Relaxed structures from a DFT study of the bcc Mo(110) / L12 Ni3Si(111) junction

They can include metastable forms and reference structures, such as a clean host or a free molecule. Learned potentials proposed many of the starting structures, and made any amorphous part.

The stack (60 Mo, 60 Ni and 20 Si atoms), relaxed in r2SCAN under constraints:
140
Lattice="8.6985 0 0 0 9.6252 0 0 0 33" pbc="T T F"
Mo 2.175 0 6.5
Mo 6.524 0 6.5
Mo 0 1.604 6.5
Mo 4.349 1.604 6.5
Mo 2.175 3.208 6.5
Mo 6.524 3.208 6.5
Mo 0 4.813 6.5
Mo 4.349 4.813 6.5
Mo 2.175 6.417 6.5
Mo 6.524 6.417 6.5
Mo 0 8.021 6.5
Mo 4.349 8.021 6.5
Mo 0 0 8.742
Mo 4.349 0 8.742
Mo 2.175 1.604 8.742
Mo 6.524 1.604 8.742
Mo 0 3.208 8.742
Mo 4.349 3.208 8.742
Mo 2.175 4.813 8.742
Mo 6.524 4.813 8.742
Mo 0 6.417 8.742
Mo 4.349 6.417 8.742
Mo 2.175 8.021 8.742
Mo 6.524 8.021 8.742
Mo 2.178 0 10.982
Mo 4.359 1.604 10.978
Mo 8.697 1.604 10.986
Mo 2.177 3.208 10.982
Mo 6.525 3.212 10.983
Mo 4.343 4.812 10.983
Mo 8.697 4.812 10.981
Mo 2.168 6.417 10.979
Mo 6.523 6.416 10.985
Mo 4.342 8.022 10.983
Mo 8.696 8.022 10.981
Mo 6.525 9.622 10.983
Mo 0.003 0.006 13.222
Mo 2.193 1.603 13.204
Mo 6.535 1.604 13.233
Mo 0.004 3.203 13.222
Mo 4.363 3.221 13.226
Mo 2.156 4.804 13.225
Mo 6.519 4.817 13.216
Mo 4.333 6.417 13.214
Mo 8.688 6.418 13.231
Mo 2.155 8.029 13.226
Mo 6.518 8.016 13.216
Mo 4.363 9.614 13.227
Mo 2.196 0.002 15.436
Mo 0.054 1.606 15.424
Mo 4.379 1.604 15.446
Mo 2.199 3.206 15.437
Mo 4.326 4.824 15.439
Mo 6.472 6.417 15.412
Mo 4.323 8.008 15.438
Mo 6.556 0.008 15.485
Mo 6.555 3.201 15.481
Mo 8.667 4.799 15.48
Mo 2.156 6.416 15.454
Mo 8.664 8.036 15.481
Ni 0.974 0.392 17.622
Ni 7.496 1.613 17.621
Ni 0.972 2.833 17.62
Ni 3.276 4.002 17.648
Ni 5.567 5.21 17.624
Ni 7.792 6.426 17.564
Ni 1.226 7.621 17.65
Ni 5.571 7.646 17.621
Ni 3.282 8.855 17.647
Ni 5.337 0.421 17.668
Si 3.108 1.615 17.683
Ni 5.333 2.81 17.664
Ni 1.219 5.231 17.654
Si 3.454 6.427 17.685
Si 7.614 4.012 17.775
Si 7.619 8.84 17.777
Ni 1.798 1.614 19.637
Ni 3.973 0.409 19.704
Ni 8.327 0.423 19.69
Si 6.133 1.614 19.672
Ni 3.972 2.818 19.702
Ni 8.327 2.805 19.689
Si 1.838 4.018 19.677
Ni 6.175 4.009 19.684
Ni 4.041 5.222 19.652
Ni 8.381 5.222 19.661
Ni 1.864 6.426 19.685
Si 6.231 6.427 19.651
Ni 4.042 7.629 19.65
Ni 8.384 7.632 19.66
Si 1.84 8.835 19.677
Ni 6.176 8.842 19.684
Ni 2.556 0.417 21.676
Ni 6.919 0.411 21.683
Si 0.397 1.614 21.688
Ni 4.741 1.615 21.685
Ni 2.556 2.811 21.675
Ni 6.919 2.816 21.682
Ni 0.404 4.023 21.67
Si 4.754 4.019 21.68
Ni 2.598 5.22 21.668
Ni 6.941 5.224 21.667
Si 0.422 6.426 21.674
Ni 4.77 6.427 21.658
Ni 2.598 7.633 21.667
Ni 6.942 7.628 21.667
Ni 0.405 8.83 21.669
Si 4.754 8.834 21.681
Ni 1.153 0.411 23.667
Ni 5.502 0.411 23.667
Si 3.327 1.614 23.667
Ni 7.677 1.614 23.667
Ni 1.153 2.817 23.667
Ni 5.502 2.817 23.667
Ni 3.327 4.02 23.667
Si 7.677 4.02 23.667
Ni 1.153 5.223 23.667
Ni 5.502 5.223 23.667
Si 3.327 6.426 23.667
Ni 7.677 6.426 23.667
Ni 1.153 7.629 23.667
Ni 5.502 7.629 23.667
Ni 3.327 8.833 23.667
Si 7.677 8.833 23.667
Ni 4.074 0.411 25.662
Ni 8.423 0.411 25.662
Ni 1.899 1.614 25.662
Si 6.248 1.614 25.662
Ni 4.074 2.817 25.662
Ni 8.423 2.817 25.662
Si 1.899 4.02 25.662
Ni 6.248 4.02 25.662
Ni 4.074 5.223 25.662
Ni 8.423 5.223 25.662
Ni 1.899 6.426 25.662
Si 6.248 6.426 25.662
Ni 4.074 7.629 25.662
Ni 8.423 7.629 25.662
Si 1.899 8.833 25.662
Ni 6.248 8.833 25.662

The stack (60 Mo, 60 Ni and 20 Si atoms), relaxed in r2SCAN under constraints:
140
Lattice="8.6985 0 0 0 9.6252 0 0 0 33" pbc="T T F"
Mo 2.175 0 6.5
Mo 6.524 0 6.5
Mo 0 1.604 6.5
Mo 4.349 1.604 6.5
Mo 2.175 3.208 6.5
Mo 6.524 3.208 6.5
Mo 0 4.813 6.5
Mo 4.349 4.813 6.5
Mo 2.175 6.417 6.5
Mo 6.524 6.417 6.5
Mo 0 8.021 6.5
Mo 4.349 8.021 6.5
Mo 0 0 8.742
Mo 4.349 0 8.742
Mo 2.175 1.604 8.742
Mo 6.524 1.604 8.742
Mo 0 3.208 8.742
Mo 4.349 3.208 8.742
Mo 2.175 4.813 8.742
Mo 6.524 4.813 8.742
Mo 0 6.417 8.742
Mo 4.349 6.417 8.742
Mo 2.175 8.021 8.742
Mo 6.524 8.021 8.742
Mo 2.176 0 10.981
Mo 6.519 0.001 10.983
Mo 0.003 1.601 10.982
Mo 4.354 1.604 10.98
Mo 2.173 3.209 10.985
Mo 6.533 3.209 10.978
Mo 4.351 4.812 10.983
Mo 8.698 4.815 10.983
Mo 2.17 6.415 10.982
Mo 6.517 6.416 10.983
Mo 0 8.02 10.985
Mo 4.343 8.021 10.979
Mo 4.338 0.008 13.228
Mo 2.187 1.61 13.219
Mo 6.541 1.593 13.224
Mo 0.01 3.204 13.232
Mo 4.367 3.209 13.204
Mo 2.171 4.808 13.223
Mo 6.533 4.825 13.228
Mo 4.327 6.409 13.223
Mo 8.687 6.421 13.218
Mo 2.167 8.017 13.233
Mo 6.508 8.024 13.215
Mo 0.003 9.62 13.214
Mo 4.39 1.608 15.434
Mo 2.228 3.198 15.426
Mo 6.549 3.214 15.45
Mo 4.349 4.814 15.436
Mo 6.481 6.433 15.438
Mo 8.648 8.007 15.415
Mo 6.526 9.623 15.442
Mo 2.154 0.003 15.482
Mo 0.046 1.607 15.464
Mo 0.016 4.795 15.492
Mo 2.133 6.393 15.473
Mo 4.334 8.039 15.462
Ni 5.402 0.644 17.648
Ni 7.481 1.843 17.63
Ni 3.126 1.858 17.605
Ni 0.972 3.068 17.621
Ni 3.174 4.295 17.641
Ni 5.495 5.426 17.634
Ni 7.762 6.639 17.606
Ni 3.429 6.692 17.625
Ni 1.252 7.883 17.571
Ni 7.699 9.068 17.65
Si 5.285 3.047 17.689
Ni 7.536 4.238 17.694
Si 5.612 7.864 17.697
Ni 3.334 9.082 17.684
Si 1.049 0.662 17.765
Si 1.123 5.462 17.772
Ni 3.967 3.053 19.642
Ni 6.218 6.669 19.645
Si 3.991 0.655 19.685
Ni 8.333 0.666 19.68
Ni 1.794 1.86 19.681
Ni 6.135 1.853 19.687
Si 8.305 3.052 19.674
Ni 1.802 4.243 19.692
Ni 6.147 4.262 19.709
Si 4.025 5.465 19.668
Ni 8.354 5.458 19.687
Ni 1.868 6.659 19.651
Ni 4.031 7.871 19.686
Si 8.399 7.864 19.655
Ni 1.832 9.069 19.676
Ni 6.197 9.078 19.666
Ni 2.569 0.649 21.672
Si 6.919 0.65 21.682
Ni 0.39 1.856 21.681
Ni 4.727 1.855 21.674
Si 2.566 3.055 21.687
Ni 6.911 3.05 21.683
Ni 0.39 4.261 21.683
Ni 4.728 4.251 21.677
Ni 2.577 5.464 21.667
Si 6.926 5.46 21.68
Ni 0.419 6.671 21.665
Ni 4.77 6.658 21.665
Si 2.589 7.868 21.675
Ni 6.937 7.865 21.659
Ni 0.401 9.075 21.672
Ni 4.761 9.072 21.674
Si 1.147 0.649 23.668
Ni 5.497 0.649 23.668
Ni 3.322 1.852 23.668
Ni 7.671 1.852 23.668
Ni 1.147 3.055 23.668
Si 5.497 3.055 23.668
Ni 3.322 4.258 23.668
Ni 7.671 4.258 23.668
Si 1.147 5.461 23.668
Ni 5.497 5.461 23.668
Ni 3.322 6.664 23.668
Ni 7.671 6.664 23.668
Ni 1.147 7.868 23.668
Si 5.497 7.868 23.668
Ni 3.322 9.071 23.668
Ni 7.671 9.071 23.668
Si 4.068 0.649 25.662
Ni 8.418 0.649 25.662
Ni 1.894 1.852 25.662
Ni 6.243 1.852 25.662
Ni 4.068 3.055 25.662
Si 8.418 3.055 25.662
Ni 1.894 4.258 25.662
Ni 6.243 4.258 25.662
Si 4.068 5.461 25.662
Ni 8.418 5.461 25.662
Ni 1.894 6.664 25.662
Ni 6.243 6.664 25.662
Ni 4.068 7.868 25.662
Si 8.418 7.868 25.662
Ni 1.894 9.071 25.662
Ni 6.243 9.071 25.662

The stack (60 Mo, 60 Ni and 20 Si atoms), relaxed in r2SCAN under constraints:
140
Lattice="8.6985 0 0 0 9.6252 0 0 0 33" pbc="T T F"
Mo 2.175 0 6.5
Mo 6.524 0 6.5
Mo 0 1.604 6.5
Mo 4.349 1.604 6.5
Mo 2.175 3.208 6.5
Mo 6.524 3.208 6.5
Mo 0 4.813 6.5
Mo 4.349 4.813 6.5
Mo 2.175 6.417 6.5
Mo 6.524 6.417 6.5
Mo 0 8.021 6.5
Mo 4.349 8.021 6.5
Mo 0 0 8.742
Mo 4.349 0 8.742
Mo 2.175 1.604 8.742
Mo 6.524 1.604 8.742
Mo 0 3.208 8.742
Mo 4.349 3.208 8.742
Mo 2.175 4.813 8.742
Mo 6.524 4.813 8.742
Mo 0 6.417 8.742
Mo 4.349 6.417 8.742
Mo 2.175 8.021 8.742
Mo 6.524 8.021 8.742
Mo 2.181 0.001 10.979
Mo 6.522 0.001 10.984
Mo 0.001 1.604 10.985
Mo 4.345 1.605 10.981
Mo 2.168 3.209 10.983
Mo 6.517 3.208 10.983
Mo 4.35 4.812 10.985
Mo 8.694 4.812 10.981
Mo 2.172 6.417 10.984
Mo 6.53 6.416 10.979
Mo 0.005 8.023 10.98
Mo 4.354 8.019 10.98
Mo 0.014 0.003 13.207
Mo 2.175 1.615 13.233
Mo 6.512 1.601 13.22
Mo 4.329 3.214 13.221
Mo 8.677 3.201 13.221
Mo 2.161 4.816 13.219
Mo 6.523 4.803 13.234
Mo 0.002 6.423 13.231
Mo 4.362 6.412 13.208
Mo 2.194 8.013 13.219
Mo 6.543 8.029 13.217
Mo 4.353 9.618 13.231
Mo 8.665 1.615 15.429
Mo 2.121 3.232 15.449
Mo 4.311 4.799 15.427
Mo 2.215 6.432 15.438
Mo 0.051 8.021 15.434
Mo 4.403 8.022 15.438
Mo 6.569 9.61 15.436
Mo 2.182 0.006 15.466
Mo 4.347 1.572 15.489
Mo 6.472 3.184 15.452
Mo 8.695 4.844 15.486
Mo 6.526 6.412 15.471
Ni 1.189 1.996 17.605
Ni 3.422 3.197 17.602
Ni 7.772 3.268 17.605
Ni 5.549 4.468 17.598
Ni 0.992 6.812 17.63
Ni 3.108 8.02 17.598
Ni 7.456 8.068 17.596
Ni 5.334 9.278 17.627
Ni 3.226 0.8 17.712
Ni 7.585 0.864 17.669
Si 5.527 2.039 17.746
Si 1.192 4.426 17.739
Ni 3.253 5.605 17.671
Ni 7.591 5.664 17.712
Si 5.322 6.857 17.728
Si 0.961 9.233 17.718
Ni 1.861 3.24 19.646
Ni 6.21 3.225 19.647
Ni 1.791 0.831 19.702
Ni 6.151 0.81 19.689
Ni 4.004 2.028 19.689
Si 8.378 2.036 19.663
Si 4.032 4.428 19.662
Ni 8.356 4.437 19.689
Ni 6.144 5.634 19.698
Ni 1.806 5.654 19.686
Si 8.307 6.849 19.683
Ni 3.955 6.856 19.667
Ni 1.77 8.046 19.668
Ni 6.12 8.045 19.669
Si 3.954 9.241 19.681
Ni 8.303 9.235 19.662
Ni 0.372 0.816 21.679
Ni 4.731 0.83 21.683
Si 2.568 2.027 21.68
Ni 6.917 2.032 21.665
Ni 0.408 3.223 21.665
Ni 4.757 3.241 21.665
Ni 2.569 4.433 21.664
Si 6.919 4.438 21.679
Ni 0.383 5.635 21.683
Ni 4.723 5.648 21.678
Si 2.552 6.843 21.685
Ni 6.9 6.848 21.676
Ni 0.372 8.042 21.675
Ni 4.722 8.049 21.676
Ni 2.55 9.241 21.676
Si 6.901 9.248 21.685
Ni 3.307 0.826 23.669
Ni 7.656 0.826 23.669
Ni 1.133 2.029 23.669
Si 5.482 2.029 23.669
Ni 3.307 3.232 23.669
Ni 7.656 3.232 23.669
Si 1.133 4.435 23.669
Ni 5.482 4.435 23.669
Ni 3.307 5.639 23.669
Ni 7.656 5.639 23.669
Ni 1.133 6.842 23.669
Si 5.482 6.842 23.669
Ni 3.307 8.045 23.669
Ni 7.656 8.045 23.669
Si 1.133 9.248 23.669
Ni 5.482 9.248 23.669
Ni 1.879 0.826 25.664
Ni 6.228 0.826 25.664
Ni 4.054 2.029 25.664
Si 8.403 2.029 25.664
Ni 1.879 3.232 25.664
Ni 6.228 3.232 25.664
Si 4.054 4.435 25.664
Ni 8.403 4.435 25.664
Ni 1.879 5.639 25.664
Ni 6.228 5.639 25.664
Ni 4.054 6.842 25.664
Si 8.403 6.842 25.664
Ni 1.879 8.045 25.664
Ni 6.228 8.045 25.664
Si 4.054 9.248 25.664
Ni 8.403 9.248 25.664

One of the parted halves (60 Mo atoms), relaxed in r2SCAN with the first 24 atoms held:
60
Lattice="8.6985 0 0 0 9.6252 0 0 0 33" pbc="T T F"
Mo 2.175 0 6.5
Mo 6.524 0 6.5
Mo 0 1.604 6.5
Mo 4.349 1.604 6.5
Mo 2.175 3.208 6.5
Mo 6.524 3.208 6.5
Mo 0 4.813 6.5
Mo 4.349 4.813 6.5
Mo 2.175 6.417 6.5
Mo 6.524 6.417 6.5
Mo 0 8.021 6.5
Mo 4.349 8.021 6.5
Mo 0 0 8.742
Mo 4.349 0 8.742
Mo 2.175 1.604 8.742
Mo 6.524 1.604 8.742
Mo 0 3.208 8.742
Mo 4.349 3.208 8.742
Mo 2.175 4.813 8.742
Mo 6.524 4.813 8.742
Mo 0 6.417 8.742
Mo 4.349 6.417 8.742
Mo 2.175 8.021 8.742
Mo 6.524 8.021 8.742
Mo 2.175 -0.001 10.984
Mo 6.524 -0.001 10.984
Mo 0 1.605 10.984
Mo 4.349 1.605 10.984
Mo 2.175 3.208 10.985
Mo 6.524 3.207 10.984
Mo 0 4.813 10.984
Mo 4.349 4.813 10.984
Mo 2.174 6.416 10.984
Mo 6.524 6.416 10.984
Mo 0 8.022 10.984
Mo 4.349 8.022 10.984
Mo 0 0.001 13.235
Mo 4.35 0.001 13.235
Mo 2.175 1.604 13.235
Mo 6.524 1.604 13.235
Mo 0 3.209 13.235
Mo 4.349 3.209 13.235
Mo 2.175 4.812 13.235
Mo 6.524 4.812 13.235
Mo 0 6.417 13.235
Mo 4.349 6.417 13.235
Mo 2.175 8.021 13.235
Mo 6.524 8.021 13.235
Mo 0 1.605 15.376
Mo 4.35 1.605 15.376
Mo 2.175 3.207 15.377
Mo 6.524 3.207 15.377
Mo 0 4.815 15.377
Mo 4.349 4.814 15.376
Mo 2.175 6.416 15.377
Mo 6.524 6.416 15.377
Mo 0 8.022 15.376
Mo 4.349 8.022 15.376
Mo 2.175 9.623 15.377
Mo 6.524 9.624 15.377

One of the parted halves (60 Ni and 20 Si atoms), relaxed in r2SCAN with the first 32 atoms held:
80
Lattice="8.6985 0 0 0 9.6252 0 0 0 33" pbc="T T F"
Ni 1.153 0.411 23.667
Ni 5.502 0.411 23.667
Si 3.327 1.614 23.667
Ni 7.677 1.614 23.667
Ni 1.153 2.817 23.667
Ni 5.502 2.817 23.667
Ni 3.327 4.02 23.667
Si 7.677 4.02 23.667
Ni 1.153 5.223 23.667
Ni 5.502 5.223 23.667
Si 3.327 6.426 23.667
Ni 7.677 6.426 23.667
Ni 1.153 7.629 23.667
Ni 5.502 7.629 23.667
Ni 3.327 8.833 23.667
Si 7.677 8.833 23.667
Ni 4.074 0.411 25.662
Ni 8.423 0.411 25.662
Ni 1.899 1.614 25.662
Si 6.248 1.614 25.662
Ni 4.074 2.817 25.662
Ni 8.423 2.817 25.662
Si 1.899 4.02 25.662
Ni 6.248 4.02 25.662
Ni 4.074 5.223 25.662
Ni 8.423 5.223 25.662
Ni 1.899 6.426 25.662
Si 6.248 6.426 25.662
Ni 4.074 7.629 25.662
Ni 8.423 7.629 25.662
Si 1.899 8.833 25.662
Ni 6.248 8.833 25.662
Ni 1.072 0.402 17.708
Ni 5.42 0.419 17.709
Si 3.243 1.612 17.697
Ni 7.566 1.611 17.707
Ni 1.07 2.825 17.709
Ni 5.422 2.809 17.708
Ni 3.217 4.017 17.708
Si 7.593 4.018 17.696
Ni 1.072 5.214 17.707
Ni 5.419 5.232 17.709
Si 3.242 6.424 17.697
Ni 7.566 6.424 17.708
Ni 1.07 7.638 17.71
Ni 5.422 7.621 17.708
Ni 3.217 8.83 17.707
Si 7.591 8.831 17.697
Ni 4 0.407 19.683
Ni 8.351 0.41 19.683
Ni 1.821 1.613 19.682
Si 6.175 1.613 19.664
Ni 4.002 2.816 19.682
Ni 8.35 2.813 19.683
Si 1.825 4.02 19.665
Ni 6.17 4.02 19.682
Ni 4 5.219 19.683
Ni 8.351 5.223 19.683
Ni 1.821 6.426 19.682
Si 6.175 6.425 19.665
Ni 4.001 7.629 19.682
Ni 8.35 7.626 19.683
Si 1.827 8.832 19.666
Ni 6.17 8.832 19.683
Ni 2.575 0.41 21.673
Ni 6.924 0.411 21.673
Si 0.401 1.613 21.676
Ni 4.752 1.613 21.673
Ni 2.576 2.817 21.672
Ni 6.924 2.816 21.673
Ni 0.403 4.019 21.673
Si 4.75 4.019 21.676
Ni 2.575 5.222 21.673
Ni 6.925 5.223 21.673
Si 0.4 6.426 21.676
Ni 4.752 6.425 21.673
Ni 2.576 7.63 21.673
Ni 6.924 7.629 21.673
Ni 0.403 8.832 21.673
Si 4.75 8.832 21.676

One of the parted halves (60 Ni and 20 Si atoms, net moment 10.8 μB), relaxed in r2SCAN with the first 32 atoms held:
80
Lattice="8.6985 0 0 0 9.6252 0 0 0 33" pbc="T T F"
Ni 1.153 0.411 23.667
Ni 5.502 0.411 23.667
Si 3.327 1.614 23.667
Ni 7.677 1.614 23.667
Ni 1.153 2.817 23.667
Ni 5.502 2.817 23.667
Ni 3.327 4.02 23.667
Si 7.677 4.02 23.667
Ni 1.153 5.223 23.667
Ni 5.502 5.223 23.667
Si 3.327 6.426 23.667
Ni 7.677 6.426 23.667
Ni 1.153 7.629 23.667
Ni 5.502 7.629 23.667
Ni 3.327 8.833 23.667
Si 7.677 8.833 23.667
Ni 4.074 0.411 25.662
Ni 8.423 0.411 25.662
Ni 1.899 1.614 25.662
Si 6.248 1.614 25.662
Ni 4.074 2.817 25.662
Ni 8.423 2.817 25.662
Si 1.899 4.02 25.662
Ni 6.248 4.02 25.662
Ni 4.074 5.223 25.662
Ni 8.423 5.223 25.662
Ni 1.899 6.426 25.662
Si 6.248 6.426 25.662
Ni 4.074 7.629 25.662
Ni 8.423 7.629 25.662
Si 1.899 8.833 25.662
Ni 6.248 8.833 25.662
Ni 1.068 0.406 17.706
Ni 5.415 0.421 17.707
Si 3.241 1.616 17.688
Ni 7.56 1.613 17.711
Ni 1.066 2.827 17.706
Ni 5.418 2.811 17.706
Ni 3.211 4.02 17.711
Si 7.589 4.021 17.686
Ni 1.068 5.217 17.705
Ni 5.415 5.234 17.707
Si 3.239 6.428 17.688
Ni 7.56 6.427 17.71
Ni 1.066 7.64 17.707
Ni 5.417 7.624 17.706
Ni 3.211 8.834 17.712
Si 7.588 8.834 17.688
Ni 4 0.411 19.683
Ni 8.351 0.413 19.682
Ni 1.82 1.616 19.679
Si 6.173 1.616 19.664
Ni 4.003 2.819 19.683
Ni 8.35 2.816 19.683
Si 1.825 4.022 19.664
Ni 6.168 4.023 19.681
Ni 4.001 5.224 19.683
Ni 8.352 5.225 19.682
Ni 1.82 6.429 19.681
Si 6.174 6.428 19.665
Ni 4.001 7.632 19.683
Ni 8.35 7.629 19.683
Si 1.824 8.834 19.664
Ni 6.168 8.835 19.681
Ni 2.573 0.412 21.672
Ni 6.922 0.413 21.672
Si 0.399 1.615 21.674
Ni 4.749 1.615 21.675
Ni 2.573 2.819 21.672
Ni 6.922 2.818 21.672
Ni 0.4 4.021 21.674
Si 4.748 4.021 21.675
Ni 2.573 5.224 21.673
Ni 6.923 5.225 21.672
Si 0.399 6.427 21.675
Ni 4.75 6.427 21.674
Ni 2.574 7.631 21.672
Ni 6.923 7.63 21.674
Ni 0.401 8.833 21.674
Si 4.748 8.834 21.675
